Relaxed structures: Pm-3m SrMg(100) on R-3m RbSmO2(10-14)

8 cells of SrMg(100) on 5 of RbSmO2(10-14), with [010] along [3-2-1-1]; the film is strained by +3.0% and −4.4% in the plane and +1.1% along its normal. The learned potential PET-MAD placed the film on the substrate, for up to three pairs of terminations. DFT then relaxed up to 6 Å on each side of the interface, with the rest of the substrate held and the rest of the film rigid, and the same atoms of each slab alone.

The interface (24 Mg, 70 O, 35 Rb, 35 Sm and 24 Sr atoms), relaxed in r2SCAN+rVV10:
188
Lattice="3.572 7.7012 0 -14.2881 7.7012 0 0 0 43.2" pbc="T T F"
Rb -7.135 5.52 6.993
Rb -3.563 5.52 6.993
Rb 0.009 5.52 6.993
Rb -10.707 13.221 6.993
Rb -7.135 13.221 6.993
O -12.505 7.98 7.244
O -8.933 7.98 7.244
O -5.361 7.98 7.244
O -1.789 7.98 7.244
O 1.783 7.98 7.244
Sm -0.003 1.642 7.485
Sm -10.719 9.343 7.485
Sm -7.147 9.343 7.485
Sm -3.575 9.343 7.485
Sm -0.003 9.343 7.485
O -5.358 3.217 7.589
O -1.786 3.217 7.589
O -12.502 10.918 7.589
O -8.93 10.918 7.589
O -5.358 10.918 7.589
O 0 1.85 9.641
O -10.716 9.552 9.641
O -7.144 9.552 9.641
O -3.572 9.552 9.641
O 0 9.552 9.641
Sm -5.36 3.369 9.848
Sm -1.788 3.369 9.848
Sm -12.504 11.07 9.848
Sm -8.932 11.07 9.848
Sm -5.36 11.07 9.848
Rb -12.498 7.115 9.862
Rb -8.926 7.115 9.862
Rb -5.354 7.115 9.862
Rb -1.782 7.115 9.862
Rb 1.79 7.115 9.862
O -7.145 4.831 10.133
O -3.573 4.831 10.133
O -0.001 4.831 10.133
O -10.717 12.532 10.133
O -7.145 12.532 10.133
O -5.358 3.377 12.164
O -1.786 3.377 12.164
O -12.502 11.078 12.164
O -8.93 11.078 12.164
O -5.358 11.078 12.164
Rb 0 1.074 12.403
Sm -7.144 4.925 12.403
Sm -3.572 4.925 12.403
Sm 0 4.924 12.403
Rb -10.716 8.775 12.403
Rb -7.144 8.775 12.403
Rb -3.572 8.775 12.403
Rb 0 8.775 12.403
Sm -10.716 12.626 12.403
Sm -7.144 12.626 12.403
O -8.93 6.472 12.643
O -5.358 6.472 12.643
O -1.786 6.472 12.643
O 1.786 6.472 12.643
O -8.93 14.173 12.643
O -7.144 5.034 14.776
O -3.572 5.034 14.776
O 0 5.034 14.776
O -10.716 12.735 14.776
O -7.144 12.735 14.776
Rb -1.786 2.731 15.015
Sm -8.93 6.581 15.015
Sm -5.358 6.581 15.015
Sm -1.786 6.581 15.015
Sm 1.786 6.581 15.015
Rb -12.502 10.432 15.015
Rb -8.93 10.432 15.015
Rb -5.358 10.432 15.015
Rb -1.786 10.432 15.015
Sm -8.93 14.282 15.015
O 0 0.428 15.255
O -10.716 8.129 15.255
O -7.144 8.129 15.255
O -3.572 8.129 15.255
O 0 8.129 15.255
O -8.93 6.69 17.388
O -5.358 6.69 17.388
O -1.786 6.69 17.388
O 1.786 6.69 17.388
O -8.93 14.391 17.388
Sm 0 0.537 17.628
Rb -7.144 4.388 17.628
Rb -3.572 4.388 17.628
Rb 0 4.388 17.628
Sm -10.716 8.238 17.628
Sm -7.144 8.238 17.628
Sm -3.572 8.238 17.628
Sm 0 8.238 17.628
Rb -10.716 12.089 17.628
Rb -7.144 12.089 17.628
O -1.786 2.085 17.867
O -12.502 9.786 17.867
O -8.93 9.786 17.867
O -5.358 9.786 17.867
O -1.786 9.786 17.867
O 0.006 0.66 19.991
O -10.706 8.366 19.994
O -7.143 8.355 19.999
O -3.575 8.358 19.982
O -0.007 8.36 19.992
Sm -1.783 2.159 20.212
Sm -12.488 9.867 20.224
Sm -8.924 9.878 20.232
Sm -5.36 9.857 20.236
Sm -1.798 9.863 20.23
Rb -1.801 6.098 20.333
Rb 1.793 6.094 20.315
Rb -8.917 13.815 20.345
Rb -8.941 6.116 20.358
Rb -5.342 6.116 20.369
O -0.003 3.747 20.509
O -3.576 3.753 20.519
O -10.708 11.475 20.531
O -7.126 11.46 20.53
O -3.577 11.479 20.555
O -1.784 2.272 22.519
O -12.473 10.024 22.524
O -8.929 10.033 22.528
O -5.353 9.991 22.539
O -1.806 9.989 22.53
Sm -3.559 3.761 22.778
Sm 0.007 3.757 22.766
Sm -10.711 11.528 22.799
Sm -7.135 11.486 22.8
Sm -3.585 11.47 22.805
Rb -0.066 7.79 23.01
O 1.74 5.325 23.117
O -8.906 13.059 23.145
Rb 0.019 0.153 23.195
O -1.774 5.29 23.153
Rb -7.106 7.755 23.236
O -5.337 5.197 23.323
O -8.928 5.28 23.309
Rb -10.665 7.946 23.282
Rb -3.61 7.868 23.497
Mg -1.693 5.297 25.142
Mg 1.61 5.526 25.08
Mg -8.828 13.24 25.108
Mg -5.266 4.972 25.303
Mg -9.038 5.387 25.313
Mg -2.115 2.172 25.872
Mg -7.699 10.156 26.146
Mg -10.644 11.431 26.538
Sr -1.064 8.362 27.713
Sr 0.548 3.191 27.81
Sr -4.46 10.722 27.78
Sr -6.441 6.907 27.901
Sr 2.734 6.886 27.938
Sr -10.098 8.338 27.879
Sr -3.07 4.755 28.133
Sr -8 12.606 28.282
Mg -10.903 11.373 29.868
Mg -1.998 1.88 29.975
Mg -3.726 7.849 30.039
Mg -7.307 9.604 29.962
Mg -5.609 3.801 30.143
Mg -0.151 5.879 30.102
Mg -12.674 7.97 30.135
Mg -8.902 5.784 30.167
Sr 0.741 2.923 32.138
Sr -2.831 4.848 32.138
Sr -6.403 6.774 32.138
Sr 2.527 6.774 32.138
Sr -9.975 8.699 32.138
Sr -1.045 8.699 32.138
Sr -4.617 10.624 32.138
Sr -8.189 12.55 32.138
Mg -1.939 1.956 34.239
Mg -5.511 3.881 34.239
Mg -9.083 5.807 34.239
Mg -0.153 5.807 34.239
Mg -12.655 7.732 34.239
Mg -3.725 7.732 34.239
Mg -7.297 9.657 34.239
Mg -10.869 11.583 34.239
Sr 0.739 2.919 36.338
Sr -2.833 4.844 36.338
Sr -6.405 6.77 36.338
Sr 2.525 6.77 36.338
Sr -9.977 8.695 36.338
Sr -1.047 8.695 36.338
Sr -4.619 10.62 36.338
Sr -8.191 12.546 36.338

The strained slab of Pm-3m SrMg(100) alone (24 Mg and 24 Sr atoms), relaxed in r2SCAN+rVV10:
48
Lattice="3.572 7.7012 0 -14.2881 7.7012 0 0 0 24" pbc="T T F"
Mg -2.504 1.691 6.742
Mg -12.477 7.07 6.746
Mg -3.13 7.976 6.738
Mg -7.467 10.316 6.742
Mg -5.336 3.233 6.751
Mg -9.633 5.55 6.75
Mg -0.298 6.436 6.755
Mg -10.311 11.836 6.752
Sr 0.746 2.91 8.459
Sr -6.392 6.766 8.451
Sr -2.822 4.837 8.804
Sr -9.967 8.69 8.804
Sr 2.537 6.767 8.878
Sr -4.611 10.611 8.868
Sr -1.037 8.689 9.249
Sr -8.181 12.54 9.248
Mg -1.737 2.055 10.93
Mg -5.556 4.115 10.927
Mg -0.094 5.565 10.931
Mg -8.876 5.904 10.922
Mg -3.913 7.622 10.926
Mg -12.696 7.963 10.934
Mg -7.237 9.415 10.931
Mg -11.056 11.473 10.926
Sr 0.748 2.914 13.061
Sr -2.824 4.839 13.061
Sr -6.396 6.764 13.061
Sr 2.534 6.764 13.061
Sr -9.968 8.69 13.061
Sr -1.038 8.69 13.061
Sr -4.61 10.615 13.061
Sr -8.182 12.54 13.061
Mg -1.933 1.947 15.162
Mg -5.505 3.872 15.162
Mg -9.077 5.797 15.162
Mg -0.147 5.797 15.162
Mg -12.649 7.723 15.162
Mg -3.719 7.723 15.162
Mg -7.291 9.648 15.162
Mg -10.863 11.573 15.162
Sr 0.745 2.91 17.261
Sr -2.827 4.835 17.261
Sr -6.399 6.76 17.261
Sr 2.531 6.76 17.261
Sr -9.971 8.685 17.261
Sr -1.041 8.685 17.261
Sr -4.613 10.611 17.261
Sr -8.185 12.536 17.261

The strained slab of Pm-3m SrMg(100) alone (24 Mg and 24 Sr atoms), relaxed in r2SCAN+rVV10:
48
Lattice="3.572 7.7012 0 -14.2881 7.7012 0 0 0 24" pbc="T T F"
Sr -0.759 2.074 6.763
Sr -4.344 3.986 6.769
Sr -7.905 5.917 6.765
Sr 1.013 5.922 6.755
Sr -11.483 7.832 6.776
Sr -2.568 7.842 6.774
Sr -6.128 9.775 6.755
Sr -9.716 11.686 6.769
Mg -1.657 4.947 8.859
Mg -5.245 6.89 8.868
Mg -8.796 8.805 8.86
Mg 0.136 8.795 8.863
Mg -12.384 10.733 8.87
Mg -3.455 10.727 8.857
Mg -7.018 12.644 8.851
Mg -10.602 14.585 8.857
Sr -4.343 3.987 10.949
Sr -11.485 7.838 10.948
Sr -0.77 2.061 10.956
Sr -7.917 5.915 10.955
Sr 1.016 5.909 10.956
Sr -2.555 7.838 10.953
Sr -6.127 9.767 10.954
Sr -9.699 11.693 10.95
Mg -1.662 4.953 13.049
Mg -5.235 6.878 13.049
Mg -8.807 8.803 13.049
Mg 0.124 8.803 13.049
Mg -12.379 10.729 13.049
Mg -3.449 10.729 13.049
Mg -7.021 12.654 13.049
Mg -10.593 14.579 13.049
Sr -0.772 2.058 15.164
Sr -4.344 3.984 15.164
Sr -7.916 5.909 15.164
Sr 1.014 5.909 15.164
Sr -11.488 7.834 15.164
Sr -2.558 7.834 15.164
Sr -6.13 9.76 15.164
Sr -9.702 11.685 15.164
Mg -1.664 4.945 17.245
Mg -5.236 6.871 17.245
Mg -8.808 8.796 17.245
Mg 0.122 8.796 17.245
Mg -12.38 10.721 17.245
Mg -3.45 10.721 17.245
Mg -7.022 12.646 17.245
Mg -10.594 14.572 17.245
